Relaxed structures: Ba0.5Pb0.5HfO3/BaZrO3 on BaZrO3(001)

Each layer is strained to the substrate's lattice, and an alloy is one ordered cell. In a superlattice, the layers' middles were held while the interfaces relaxed.

Bulk Ba0.5Pb0.5HfO3, strained in its (001) plane, started from a⁻a⁻c⁻ tilts (Ba0.5Pb0.5HfO3), relaxed in r2SCAN:
{"group": "Pmma", "cell": {"a": 8.271, "b": 5.947, "c": 5.947}, "sites": [["Ba", "2f", 0.25, 0.5, 0.5064], ["Hf", "2b", 0, 0.5, 0], ["Hf", "2c", 0, 0, 0.5], ["O", "2e", 0.25, 0, 0.5039], ["O", "2f", 0.25, 0.5, 0.9716], ["O", "8l", 0.0178, 0.2507, 0.2515], ["Pb", "2e", 0.25, 0, 0.0595]]}
